Relaxed point defects in Y4PoTe5 (F222)

Each is one defect in a periodic cell, named by the atoms that it adds and removes. Nearby atoms may have rearranged, and its site needn't be the most stable one. Unless it was free, the lattice is the bulk crystal's, which may come from another functional.

One Te vacancy (Po6Te29Y24, charge +2), relaxed in r2SCAN+rVV10:
59
Lattice="12.3829 0 0 6.1915 0 -13.0183 6.1915 13.0184 0" pbc="T T T"
Y 15.436 2.198 -13.009
Po 12.416 6.652 -13.015
Po 18.534 10.993 -13.004
Y 9.27 2.469 -12.842
Y 15.497 10.668 -12.725
Te 9.283 0.095 -10.96
Y 6.199 0.033 -10.88
Te 15.505 0.024 -10.866
Te 15.488 4.326 -10.863
Te 21.692 8.719 -10.868
Y 12.419 4.364 -10.821
Te 15.514 8.578 -10.753
Y 18.618 8.642 -10.816
Te 9.322 4.493 -10.728
Te 6.226 2.175 -8.684
Te 12.386 2.176 -8.664
Te 12.44 6.496 -8.659
Te 18.582 6.476 -8.666
Te 18.603 10.837 -8.679
Te 12.392 10.867 -8.715
Y 21.69 10.889 -8.701
Y 9.306 2.173 -8.631
Y 15.512 6.406 -8.595
Te 9.314 8.544 -6.658
Y 12.447 8.678 -6.559
Y 6.191 4.32 -6.5
Y 12.39 4.335 -6.484
Te 9.293 4.373 -6.504
Te 15.506 8.692 -6.518
Y 18.56 8.653 -6.527
Y 12.397 13.016 -6.529
Te 15.492 12.984 -6.521
Y 18.592 13.005 -6.54
Te 15.478 4.253 -6.443
Te 9.306 13 -6.434
Y 9.339 10.602 -4.567
Y 9.244 2.195 -4.392
Te 6.181 6.518 -4.357
Te 12.398 6.533 -4.363
Te 12.349 10.846 -4.36
Te 12.363 2.136 -4.338
Te 6.181 2.156 -4.343
Y 15.482 6.514 -4.348
Te 18.696 10.846 -4.341
Y 18.237 13.008 -2.275
Te 9.111 0.011 -2.182
Te 3.107 4.344 -2.154
Te 9.261 4.349 -2.187
Y 6.186 4.363 -2.183
Y 12.385 8.683 -2.175
Te 15.465 8.715 -2.18
Te 9.307 8.806 -2.1
Po 12.394 2.238 -0.146
Po 6.243 10.811 -0.113
Po 6.123 2.056 -0.011
Po 12.41 6.389 -0.006
Y 9.309 6.475 -0.035
Y 15.508 6.583 -0.01
Y 15.452 10.86 -0.005

One Po vacancy (Po5Te30Y24, charge +2), loosely relaxed in r2SCAN+rVV10:
59
Lattice="12.3829 0 0 6.1915 0 -13.0183 6.1915 13.0184 0" pbc="T T T"
Y 15.331 2.232 -12.958
Y 21.658 10.859 -13.016
Te 9.197 0.102 -10.937
Te 15.6 0.05 -10.851
Te 9.265 4.319 -10.898
Te 15.494 8.705 -10.853
Y 18.57 8.663 -10.87
Te 21.649 8.697 -10.854
Te 15.456 4.346 -10.848
Y 12.358 4.412 -10.805
Y 12.409 12.798 -10.6
Te 6.19 2.136 -8.705
Y 9.279 2.187 -8.653
Te 12.363 2.186 -8.686
Te 18.552 6.45 -8.734
Y 15.471 6.528 -8.656
Te 18.575 10.846 -8.704
Te 12.386 6.516 -8.641
Te 12.37 10.754 -8.571
Y 21.636 10.833 -8.648
Y 12.384 0.006 -6.576
Y 18.575 8.608 -6.599
Te 15.48 0.017 -6.511
Y 6.182 4.324 -6.539
Y 12.391 4.327 -6.485
Te 15.479 4.323 -6.51
Te 9.287 4.376 -6.513
Te 9.286 8.642 -6.512
Te 15.478 8.712 -6.51
Te 15.478 12.998 -6.51
Y 6.192 0.006 -6.446
Y 12.38 8.608 -6.423
Te 18.588 10.755 -4.45
Y 9.294 2.189 -4.37
Te 6.188 6.513 -4.384
Y 15.484 6.527 -4.365
Y 9.321 10.831 -4.374
Te 12.385 2.138 -4.318
Te 6.211 2.185 -4.336
Te 12.404 6.45 -4.288
Te 12.381 10.847 -4.316
Y 18.553 12.8 -2.423
Te 2.981 0.049 -2.172
Te 3.116 4.346 -2.174
Y 6.216 4.411 -2.218
Te 9.308 8.694 -2.17
Y 12.387 8.662 -2.153
Te 15.464 8.703 -2.168
Te 9.382 0.103 -2.089
Te 9.308 4.319 -2.123
Y 3.24 2.233 -0.064
Po 6.189 2.049 -0.003
Po 12.384 6.333 -0.002
Y 9.287 6.541 -0.003
Y 15.481 6.541 0
Po 6.192 6.669 -0.003
Po 6.193 10.829 -0.004
Y 9.301 10.856 -0.008
Po 12.384 10.996 -0.004

One Y vacancy (Po6Te30Y23, charge -3), relaxed in r2SCAN+rVV10:
59
Lattice="12.3829 0 0 6.1915 0 -13.0183 6.1915 13.0184 0" pbc="T T T"
Po 12.391 2.066 -13.007
Y 15.496 2.17 -13.005
Po 18.581 2.256 -13.005
Y 9.287 6.507 -12.991
Po 12.377 10.761 -13.007
Y 15.463 10.846 -13.007
Po 18.568 10.954 -13.007
Te 15.494 -0.001 -10.86
Te 9.327 4.328 -10.856
Te 15.458 4.357 -10.859
Te 15.502 8.659 -10.859
Te 21.631 8.687 -10.858
Te 15.466 13.015 -10.86
Y 12.379 4.351 -10.825
Y 18.58 8.667 -10.826
Y 12.384 13.016 -10.688
Te 6.254 2.239 -8.725
Te 12.371 2.193 -8.678
Y 15.483 6.506 -8.656
Te 12.326 10.769 -8.732
Te 18.59 10.827 -8.679
Y 9.253 2.109 -8.601
Te 12.414 6.502 -8.647
Te 18.554 6.518 -8.646
Y 9.326 10.905 -8.605
Y 12.388 -0.001 -6.506
Te 15.433 0.033 -6.52
Y 6.205 4.218 -6.521
Y 12.383 4.328 -6.498
Te 15.476 4.318 -6.508
Te 9.302 4.369 -6.503
Te 9.281 8.648 -6.505
Te 15.49 8.696 -6.51
Y 18.583 8.692 -6.498
Y 12.379 8.798 -6.523
Te 15.533 12.981 -6.514
Y 9.234 2.099 -4.419
Te 6.17 6.502 -4.38
Te 12.409 6.516 -4.38
Y 15.482 6.509 -4.361
Y 9.347 10.921 -4.421
Te 6.221 2.163 -4.344
Te 12.356 2.188 -4.324
Te 18.609 10.831 -4.323
Te 12.361 10.856 -4.349
Te 3.076 0.004 -2.15
Y 12.387 -0.001 -2.185
Y 6.226 4.302 -2.247
Te 9.301 4.318 -2.16
Te 3.132 4.353 -2.158
Te 9.281 8.698 -2.164
Y 12.354 8.718 -2.249
Te 15.448 8.662 -2.158
Te 15.507 13.016 -2.148
Y 3.096 2.17 -0.002
Po 12.38 6.4 -0.01
Y 9.288 6.509 -0.04
Po 6.196 6.618 -0.008
Y 15.481 10.845 -0.002

One interstitial Te atom (Po6Te31Y24, charge -2), loosely relaxed in r2SCAN+rVV10:
61
Lattice="12.3829 0 0 6.1915 0 -13.0183 6.1915 13.0184 0" pbc="T T T"
Y 9.302 2.222 -13.009
Y 9.309 6.555 -12.962
Po 12.34 10.759 -12.996
Y 21.63 10.918 -12.973
Po 18.537 10.969 -13.016
Po 12.391 6.586 -12.922
Y 15.437 10.869 -12.946
Te 15.783 4.589 -11.3
Te 9.148 0.049 -10.854
Te 15.448 0.063 -10.869
Y 18.528 8.65 -10.858
Y 6.125 0.069 -10.83
Te 9.415 4.372 -10.843
Te 15.486 8.644 -10.844
Te 21.613 8.729 -10.825
Y 12.614 4.161 -10.709
Te 11.819 1.795 -8.8
Te 14.639 3.207 -8.677
Te 12.408 6.5 -8.681
Te 18.592 6.473 -8.656
Te 18.543 10.803 -8.674
Te 12.311 10.908 -8.674
Y 21.619 10.898 -8.672
Te 5.99 2.217 -8.62
Y 9.003 2.283 -8.642
Y 15.504 6.143 -8.62
Y 12.592 4.143 -6.679
Y 12.41 8.657 -6.563
Te 15.487 8.655 -6.621
Te 15.374 0.041 -6.515
Y 6.101 0.053 -6.496
Te 9.327 4.402 -6.492
Te 9.287 8.701 -6.523
Y 18.568 8.659 -6.509
Te 15.324 13.006 -6.486
Y 18.414 12.962 -6.522
Y 6.25 4.426 -6.399
Te 15.659 4.424 -5.919
Te 12.339 2.128 -4.389
Y 9.259 2.196 -4.381
Te 12.437 6.517 -4.398
Y 9.285 10.917 -4.395
Te 12.356 10.861 -4.402
Te 6.198 2.189 -4.3
Te 6.249 6.629 -4.258
Te 18.567 10.83 -4.345
Y 15.508 6.749 -4.25
Te 9.253 4.392 -2.276
Te 9.315 0.013 -2.184
Y 12.388 8.705 -2.242
Te 9.312 8.824 -2.24
Y 18.57 13.016 -2.186
Te 3.063 0.018 -2.144
Te 3.131 4.434 -2.088
Y 6.191 4.396 -2.145
Te 15.467 8.8 -2.079
Y 9.241 6.689 -0.195
Y 9.305 2.241 -0.085
Po 12.401 2.311 -0.059
Po 12.405 6.454 -0.089
Po 6.221 2.044 -0.038

One interstitial Te atom (Po6Te31Y24, charge -1, atomic moments summing to 0.5 μB), loosely relaxed in r2SCAN+rVV10:
61
Lattice="12.3829 0 0 6.1915 0 -13.0183 6.1915 13.0184 0" pbc="T T T"
Y 9.329 6.555 -12.986
Y 21.645 10.902 -13.015
Po 18.54 11.043 -12.97
Po 12.412 6.585 -12.884
Te 9.083 0.006 -10.932
Te 9.351 4.363 -10.851
Te 15.561 4.446 -10.915
Te 15.444 0.028 -10.848
Y 6.085 0.051 -10.846
Te 15.511 8.721 -10.844
Y 18.591 8.691 -10.843
Te 21.667 8.723 -10.846
Y 12.436 4.161 -10.687
Te 11.774 1.175 -9.618
Te 6.08 2.219 -8.655
Y 9.095 2.214 -8.686
Te 12.421 6.534 -8.652
Te 18.592 6.526 -8.668
Y 15.505 6.579 -8.655
Te 12.388 10.904 -8.675
Y 9.312 10.833 -8.643
Te 18.639 10.768 -8.622
Te 13.75 2.603 -8.252
Y 12.415 0.187 -6.681
Te 9.364 4.378 -6.551
Y 6.206 0.044 -6.481
Te 9.288 0.044 -6.51
Y 6.258 4.433 -6.476
Te 9.329 8.654 -6.489
Y 12.422 8.728 -6.515
Y 18.61 8.694 -6.473
Te 15.513 8.779 -6.501
Te 15.598 4.483 -6.368
Te 9.351 12.956 -6.437
Y 12.444 4.518 -6.348
Te 18.61 10.978 -4.453
Te 6.219 2.24 -4.354
Y 9.294 2.223 -4.36
Te 12.361 2.204 -4.353
Te 6.237 6.612 -4.304
Te 12.418 6.636 -4.274
Y 15.517 6.654 -4.293
Y 9.301 10.828 -4.33
Te 12.401 10.902 -4.334
Te 3.071 0.019 -2.176
Y 12.378 0.016 -2.205
Te 9.309 0.051 -2.165
Te 3.136 4.42 -2.17
Y 6.221 4.449 -2.181
Te 9.295 4.394 -2.182
Te 9.316 8.695 -2.173
Y 12.417 8.774 -2.133
Te 15.496 8.752 -2.113
Po 6.199 2.111 -0.174
Y 3.084 2.228 -0.054
Y 9.283 2.236 -0.002
Po 12.375 2.333 -0.025
Po 12.411 6.427 -0.018
Y 9.3 6.564 -0.025
Po 6.153 10.756 -0.01
Y 9.256 10.848 -0.027

One interstitial Po atom (Po7Te30Y24, charge -2), loosely relaxed in r2SCAN+rVV10:
61
Lattice="12.3829 0 0 6.1915 0 -13.0183 6.1915 13.0184 0" pbc="T T T"
Po 12.34 2.063 -12.995
Y 15.446 2.129 -12.998
Y 9.259 2.171 -12.997
Y 21.666 6.547 -12.976
Po 12.413 10.72 -13.006
Y 15.523 10.851 -12.956
Y 21.686 10.878 -12.995
Po 18.536 2.314 -12.946
Po 18.601 10.901 -12.849
Te 15.259 4.313 -10.89
Te 9.382 8.753 -10.88
Te 9.277 0.006 -10.811
Te 15.508 0.016 -10.785
Te 9.252 4.305 -10.827
Y 12.272 4.367 -10.793
Te 15.537 8.664 -10.81
Y 12.395 12.98 -10.812
Y 18.625 8.473 -10.659
Te 17.978 5.447 -9.601
Te 6.248 2.044 -8.597
Y 9.302 2.099 -8.606
Te 12.376 2.2 -8.629
Te 12.31 6.522 -8.614
Y 15.332 6.537 -8.624
Te 12.408 10.82 -8.639
Te 18.61 10.83 -8.616
Y 9.312 10.878 -8.619
Po 7.669 6.873 -8.233
Y 6.191 4.469 -6.64
Y 12.421 0.001 -6.487
Te 3.125 0.052 -6.459
Te 15.474 4.345 -6.458
Te 15.55 8.708 -6.479
Te 9.346 4.225 -6.398
Y 12.39 4.357 -6.429
Y 12.47 8.748 -6.437
Te 15.518 12.948 -6.449
Y 12.409 12.991 -6.446
Te 9.424 8.796 -6.32
Y 18.643 8.811 -6.327
Te 6.227 2.255 -4.412
Y 9.307 2.091 -4.298
Te 12.413 2.176 -4.307
Te 6.175 6.503 -4.326
Y 15.489 6.548 -4.318
Te 12.413 6.557 -4.318
Te 12.419 10.932 -4.263
Te 18.586 10.926 -4.257
Y 9.309 10.95 -4.258
Y 6.189 4.32 -2.184
Te 3.115 0.026 -2.08
Y 12.424 0.036 -2.113
Te 9.265 4.308 -2.133
Te 3.119 4.367 -2.122
Te 9.322 8.714 -2.132
Te 15.488 8.705 -2.133
Y 12.411 8.771 -2.146
Te 15.506 12.999 -2.127
Po 12.391 6.424 -0.146
Y 9.277 6.529 -0.01
Po 6.182 6.624 -0.001

One interstitial Po atom (Po7Te30Y24, charge -1, atomic moments summing to 0.5 μB), loosely relaxed in r2SCAN+rVV10:
61
Lattice="12.3829 0 0 6.1915 0 -13.0183 6.1915 13.0184 0" pbc="T T T"
Po 12.343 2.055 -12.991
Y 15.445 2.136 -13
Y 9.264 2.184 -12.986
Y 21.666 6.542 -12.987
Po 12.375 6.626 -13.01
Po 12.411 10.733 -13.002
Y 15.519 10.851 -12.952
Y 21.684 10.872 -13.007
Po 18.54 2.317 -12.934
Po 18.601 10.892 -12.855
Te 15.255 4.311 -10.894
Te 9.37 8.754 -10.89
Te 9.282 0.007 -10.815
Te 15.517 0.009 -10.803
Te 9.247 4.318 -10.823
Y 12.266 4.362 -10.798
Te 15.53 8.661 -10.814
Y 12.4 12.988 -10.805
Y 18.614 8.476 -10.663
Te 17.98 5.476 -9.583
Te 6.258 2.048 -8.591
Y 9.312 2.109 -8.606
Te 12.383 2.191 -8.632
Te 12.283 6.52 -8.608
Y 15.305 6.511 -8.644
Te 12.405 10.829 -8.63
Te 18.617 10.835 -8.611
Y 9.318 10.88 -8.627
Po 7.683 6.872 -8.221
Y 6.2 4.462 -6.632
Y 12.421 0.009 -6.483
Te 3.129 0.053 -6.469
Te 15.472 4.339 -6.466
Te 15.558 8.68 -6.507
Te 15.521 12.951 -6.454
Te 9.345 4.232 -6.399
Y 12.392 4.345 -6.434
Y 12.469 8.737 -6.442
Y 12.417 12.996 -6.439
Te 9.419 8.807 -6.317
Y 18.629 8.816 -6.313
Te 6.222 2.25 -4.408
Y 9.301 2.104 -4.295
Te 12.402 2.174 -4.299
Te 6.173 6.502 -4.326
Te 12.416 6.549 -4.321
Y 15.49 6.527 -4.32
Te 12.429 10.916 -4.267
Te 18.615 10.932 -4.243
Y 9.331 10.966 -4.245
Y 6.188 4.321 -2.175
Te 3.102 0.039 -2.078
Y 12.412 0.052 -2.1
Te 9.263 4.317 -2.136
Te 3.12 4.359 -2.126
Te 9.325 8.718 -2.136
Te 15.485 8.7 -2.146
Y 12.41 8.753 -2.146
Te 15.506 13.001 -2.132
Po 12.392 6.418 -0.138
Y 9.276 6.527 -0.017

One interstitial Y atom (Po6Te30Y25, charge +3), loosely relaxed in r2SCAN+rVV10:
61
Lattice="12.3829 0 0 6.1915 0 -13.0183 6.1915 13.0184 0" pbc="T T T"
Po 12.36 2.096 -13
Po 18.535 2.324 -13
Po 18.543 6.411 -13.014
Po 18.548 11.03 -13.013
Te 15.455 0.034 -10.857
Y 12.306 4.442 -10.889
Te 15.443 4.384 -10.854
Te 15.463 8.711 -10.876
Y 18.546 8.718 -10.851
Te 21.627 8.722 -10.874
Y 12.402 12.998 -10.889
Te 9.251 0.044 -10.842
Te 9.264 4.376 -10.84
Te 6.153 2.214 -8.671
Y 9.254 2.21 -8.716
Te 12.359 2.206 -8.669
Y 15.446 2.208 -8.686
Te 12.382 6.542 -8.657
Te 18.525 6.546 -8.669
Y 15.454 6.656 -8.657
Y 9.259 10.778 -8.658
Te 12.33 10.897 -8.66
Te 18.571 10.892 -8.67
Te 9.242 0.028 -6.562
Te 9.27 4.39 -6.559
Te 15.434 0.055 -6.502
Y 6.235 4.447 -6.47
Y 12.304 4.427 -6.451
Te 15.458 4.364 -6.498
Te 9.259 8.683 -6.471
Y 12.357 8.721 -6.507
Y 18.547 8.718 -6.502
Te 15.45 8.753 -6.47
Y 12.4 13.011 -6.453
Y 18.468 12.986 -6.468
Te 6.171 2.218 -4.378
Y 9.255 2.209 -4.362
Te 12.339 2.198 -4.378
Te 12.38 6.55 -4.332
Te 6.147 6.565 -4.327
Y 15.454 6.591 -4.289
Y 9.255 10.846 -4.288
Te 12.329 10.89 -4.329
Te 18.56 10.868 -4.322
Te 3.048 0.039 -2.179
Te 9.271 0.021 -2.193
Y 12.356 0.048 -2.177
Y 6.159 4.37 -2.178
Te 9.244 4.395 -2.197
Te 15.465 4.381 -2.178
Te 9.277 8.714 -2.167
Y 12.356 8.719 -2.157
Te 15.436 8.72 -2.17
Y 9.255 2.211 -0.106
Y 9.278 6.587 -0.063
Y 15.43 10.843 -0.063
Y 3.065 2.21 -0.03
Y 15.444 6.541 0.001
Po 6.179 6.688 -0.014
Po 6.146 10.751 -0.012
Y 9.264 10.897 0

One interstitial Y atom (Po6Te30Y25, charge +2, atomic moments summing to 0.5 μB), loosely relaxed in r2SCAN+rVV10:
61
Lattice="12.3829 0 0 6.1915 0 -13.0183 6.1915 13.0184 0" pbc="T T T"
Po 12.36 2.087 -13
Po 18.535 2.328 -13.008
Y 21.643 6.521 -12.999
Po 18.546 11.026 -13.016
Te 15.452 0.037 -10.856
Y 12.304 4.415 -10.865
Te 15.451 4.383 -10.855
Te 15.461 8.708 -10.873
Y 18.543 8.715 -10.853
Te 21.626 8.727 -10.869
Y 12.396 13.014 -10.882
Te 9.249 0.038 -10.841
Te 9.251 4.367 -10.839
Te 6.153 2.237 -8.688
Y 9.27 2.193 -8.694
Te 12.358 2.201 -8.674
Y 15.436 2.2 -8.675
Te 12.383 6.549 -8.664
Y 15.456 6.638 -8.659
Te 18.528 6.551 -8.668
Y 9.261 10.8 -8.658
Te 12.332 10.894 -8.669
Te 18.568 10.888 -8.67
Te 9.268 4.391 -6.552
Y 6.209 0.016 -6.485
Te 9.244 0.013 -6.526
Te 15.443 0.055 -6.486
Y 6.235 4.436 -6.478
Y 12.298 4.417 -6.467
Te 15.457 4.358 -6.494
Te 9.258 8.696 -6.478
Y 12.355 8.728 -6.508
Te 15.45 8.744 -6.475
Y 18.546 8.724 -6.495
Y 18.482 13.014 -6.49
Te 6.17 2.216 -4.378
Y 9.261 2.206 -4.37
Te 12.348 2.205 -4.376
Te 6.146 6.562 -4.331
Te 12.38 6.551 -4.341
Y 15.455 6.582 -4.289
Y 9.262 10.872 -4.303
Te 12.337 10.886 -4.338
Te 18.559 10.869 -4.327
Te 3.048 0.045 -2.175
Te 9.268 0.028 -2.188
Y 12.352 0.047 -2.186
Y 6.16 4.365 -2.171
Te 9.245 4.394 -2.199
Te 15.466 4.377 -2.178
Te 9.271 8.723 -2.167
Y 12.351 8.723 -2.168
Te 15.436 8.71 -2.16
Y 9.255 2.215 -0.096
Y 9.268 6.576 -0.056
Y 15.433 10.85 -0.063
Y 3.064 2.212 -0.018
Po 12.351 6.418 -0.006
Po 6.176 6.681 -0.012
Po 6.146 10.755 -0.009
Y 9.259 10.9 -0.001

Te in place of one Y atom (Po6Te31Y23, charge -1), relaxed in r2SCAN+rVV10:
60
Lattice="12.3829 0 0 6.1915 0 -13.0183 6.1915 13.0184 0" pbc="T T T"
Y 9.243 2.086 -13.008
Po 12.346 2.08 -13.008
Y 21.63 6.495 -12.995
Y 15.381 10.946 -13.014
Y 21.566 10.881 -12.971
Y 15.397 2.109 -12.919
Te 13.099 12.962 -11.814
Te 9.274 4.309 -10.861
Te 15.457 8.696 -10.86
Te 21.725 12.995 -10.858
Y 12.345 4.35 -10.804
Te 15.414 4.366 -10.835
Y 18.53 8.685 -10.812
Te 21.595 8.662 -10.846
Te 15.877 13.017 -10.724
Te 6.224 2.185 -8.66
Y 15.454 6.534 -8.651
Te 12.371 10.836 -8.657
Y 9.347 10.893 -8.707
Y 9.224 2.219 -8.589
Te 12.342 2.198 -8.644
Te 12.377 6.504 -8.647
Te 18.532 6.52 -8.65
Te 18.594 10.836 -8.647
Y 6.191 0 -6.591
Y 12.387 0.005 -6.519
Te 15.466 0.032 -6.514
Y 6.184 4.291 -6.523
Y 12.382 4.348 -6.469
Te 15.464 4.328 -6.5
Te 9.26 8.662 -6.522
Y 12.353 8.732 -6.536
Te 15.471 8.702 -6.482
Y 18.563 8.682 -6.481
Te 15.485 13.006 -6.475
Te 9.297 4.386 -6.437
Y 9.28 10.842 -4.385
Te 6.212 2.142 -4.328
Y 9.287 2.156 -4.315
Te 12.371 2.152 -4.339
Te 6.165 6.501 -4.343
Te 12.386 6.518 -4.344
Y 15.465 6.509 -4.339
Te 12.349 10.868 -4.34
Te 18.582 10.879 -4.35
Te 3.135 0.023 -2.238
Y 6.182 4.319 -2.202
Te 9.286 8.708 -2.151
Y 12.347 8.687 -2.207
Te 9.361 -0.001 -2.133
Y 12.448 -0.001 -2.12
Te 3.121 4.328 -2.147
Te 9.262 4.306 -2.112
Te 15.415 8.67 -2.141
Po 6.089 10.398 -0.217
Po 12.328 2.566 -0.131
Po 12.344 6.4 -0.004
Y 9.249 6.521 -0.002
Po 6.158 6.598 -0.004
Po 12.316 10.934 -0.013

Te in place of one Y atom (Po6Te31Y23, charge -3), loosely relaxed in r2SCAN+rVV10:
60
Lattice="12.3829 0 0 6.1915 0 -13.0183 6.1915 13.0184 0" pbc="T T T"
Po 12.39 2.071 -12.981
Y 9.281 2.185 -12.986
Y 15.5 2.174 -12.979
Po 18.577 6.351 -12.97
Y 9.296 6.507 -12.988
Po 12.394 6.628 -13.016
Y 15.457 10.858 -12.978
Y 21.665 10.857 -13.015
Po 18.561 10.955 -12.961
Po 18.576 2.224 -12.946
Te 15.56 8.621 -10.878
Te 21.614 8.675 -10.864
Te 9.256 0.003 -10.816
Te 9.361 4.359 -10.844
Y 12.397 4.37 -10.801
Te 15.467 4.36 -10.827
Y 18.598 8.674 -10.802
Te 21.67 13.008 -10.835
Y 12.362 12.979 -10.568
Te 12.554 10.137 -9.348
Te 6.305 2.5 -8.886
Te 12.375 2.204 -8.652
Te 18.635 10.852 -8.654
Y 9.267 2.166 -8.601
Te 12.424 6.466 -8.588
Y 15.485 6.517 -8.618
Te 18.556 6.558 -8.61
Y 9.384 10.888 -8.617
Te 11.807 12.124 -7.518
Te 9.312 0.007 -6.508
Y 6.214 4.252 -6.507
Y 12.382 4.334 -6.459
Te 15.483 4.342 -6.474
Te 9.308 4.396 -6.475
Te 9.32 8.683 -6.477
Te 15.506 8.738 -6.492
Y 18.598 8.718 -6.472
Y 12.39 8.987 -6.517
Y 18.531 13.014 -6.503
Te 15.326 0.181 -6.304
Y 9.223 2.12 -4.4
Te 6.167 6.523 -4.355
Te 12.414 6.604 -4.419
Te 6.211 2.178 -4.348
Te 12.326 2.213 -4.301
Y 15.475 6.539 -4.341
Te 18.607 10.85 -4.306
Y 9.347 10.914 -4.337
Te 12.363 10.852 -4.133
Y 12.382 0.044 -2.186
Y 6.218 4.302 -2.23
Te 3.12 4.352 -2.152
Y 12.349 8.65 -2.159
Te 3.076 0.016 -2.101
Te 9.308 0.016 -2.135
Te 9.293 4.314 -2.143
Te 9.271 8.691 -2.122
Te 15.445 8.669 -2.135
Po 6.176 10.801 -0.059
Y 9.292 6.482 -0.023

Te in place of one Y atom (Po6Te31Y23, charge -5), relaxed in r2SCAN+rVV10:
60
Lattice="12.3829 0 0 6.1915 0 -13.0183 6.1915 13.0184 0" pbc="T T T"
Po 12.396 2.073 -12.967
Y 9.267 2.155 -12.984
Y 15.527 2.166 -12.957
Y 9.264 6.504 -12.971
Po 12.369 6.632 -12.979
Y 21.669 10.841 -13.011
Po 18.558 10.941 -12.961
Po 18.552 6.301 -12.945
Po 18.588 2.119 -12.845
Te 15.521 8.637 -10.86
Te 21.528 8.663 -10.897
Te 9.329 4.341 -10.848
Y 12.376 4.366 -10.777
Te 15.457 4.37 -10.832
Y 18.55 8.664 -10.807
Te 15.44 12.99 -10.797
Te 21.699 12.998 -10.849
Y 12.371 12.762 -10.317
Te 12.213 9.804 -9.616
Te 6.253 2.413 -8.802
Te 12.274 2.209 -8.667
Te 18.65 10.818 -8.663
Y 9.22 2.17 -8.598
Te 12.459 6.432 -8.564
Y 15.494 6.515 -8.617
Te 18.571 6.552 -8.595
Y 9.479 10.93 -8.594
Te 11.879 12.069 -7.101
Te 15.039 0.422 -6.739
Y 12.468 9.106 -6.654
Te 9.209 0.053 -6.483
Y 6.206 4.253 -6.492
Y 12.383 4.309 -6.452
Te 9.294 4.404 -6.463
Te 15.486 4.358 -6.459
Te 15.577 8.741 -6.499
Y 18.686 8.737 -6.459
Y 18.388 12.965 -6.494
Te 9.36 8.763 -6.413
Y 9.736 11.388 -4.782
Te 12.427 6.624 -4.474
Y 9.197 2.138 -4.372
Te 6.184 2.207 -4.308
Te 12.28 2.21 -4.282
Te 6.164 6.528 -4.333
Y 15.469 6.557 -4.34
Te 18.871 10.889 -4.323
Te 12.587 10.781 -4.04
Y 12.414 0.034 -2.193
Y 6.207 4.328 -2.194
Te 3.113 0.032 -2.136
Te 9.334 0.015 -2.126
Te 9.282 4.318 -2.117
Te 3.111 4.352 -2.143
Y 12.317 8.588 -2.15
Te 15.452 8.642 -2.118
Te 9.289 8.708 -2.149
Po 6.187 10.814 -0.061
Y 9.276 6.536 -0.032
Y 9.265 10.833 -0.002

Te in place of one Y atom (Po6Te31Y23, charge -2, atomic moments summing to 0.6 μB), relaxed in r2SCAN+rVV10:
60
Lattice="12.3829 0 0 6.1915 0 -13.0183 6.1915 13.0184 0" pbc="T T T"
Y 9.193 2.075 -12.964
Po 18.53 6.429 -13.003
Y 21.623 6.498 -12.997
Po 12.343 6.572 -13.008
Y 15.358 10.943 -12.972
Y 21.582 10.906 -12.975
Y 15.457 2.132 -12.932
Te 13.171 12.596 -11.798
Te 21.598 8.681 -10.853
Te 21.698 13.011 -10.858
Te 9.813 0.1 -10.754
Te 9.28 4.338 -10.848
Y 12.353 4.332 -10.809
Te 15.424 4.379 -10.834
Te 15.447 8.695 -10.843
Y 18.528 8.709 -10.814
Te 6.219 2.178 -8.667
Y 9.344 10.908 -8.71
Y 9.228 2.194 -8.631
Te 12.37 2.221 -8.623
Te 12.383 6.501 -8.636
Y 15.455 6.535 -8.644
Te 18.533 6.535 -8.644
Te 12.36 10.817 -8.625
Te 18.599 10.836 -8.636
Y 6.192 0.002 -6.591
Y 12.387 0.022 -6.521
Te 15.468 0.041 -6.51
Y 6.194 4.291 -6.534
Y 12.379 4.345 -6.453
Te 15.469 4.334 -6.497
Te 9.298 4.38 -6.461
Te 9.255 8.681 -6.51
Y 12.343 8.722 -6.51
Te 15.464 8.699 -6.471
Y 18.564 8.695 -6.465
Te 15.485 13.009 -6.481
Y 9.274 10.863 -4.361
Te 18.585 10.908 -4.369
Te 6.211 2.146 -4.336
Te 12.364 2.148 -4.335
Y 9.289 2.17 -4.322
Te 6.158 6.5 -4.344
Te 12.38 6.515 -4.33
Y 15.46 6.5 -4.325
Te 12.349 10.875 -4.332
Te 3.126 0.024 -2.22
Y 6.169 4.313 -2.193
Te 9.286 8.703 -2.159
Y 12.336 8.698 -2.191
Te 15.384 8.662 -2.153
Te 9.341 0.02 -2.141
Te 3.112 4.332 -2.14
Te 9.237 4.335 -2.137
Y 12.436 0.01 -2.037
Po 6.024 10.314 -0.438
Po 12.339 2.589 -0.187
Po 6.172 2.099 -0.003
Y 9.246 6.531 -0.01
Po 12.321 10.941 -0.015
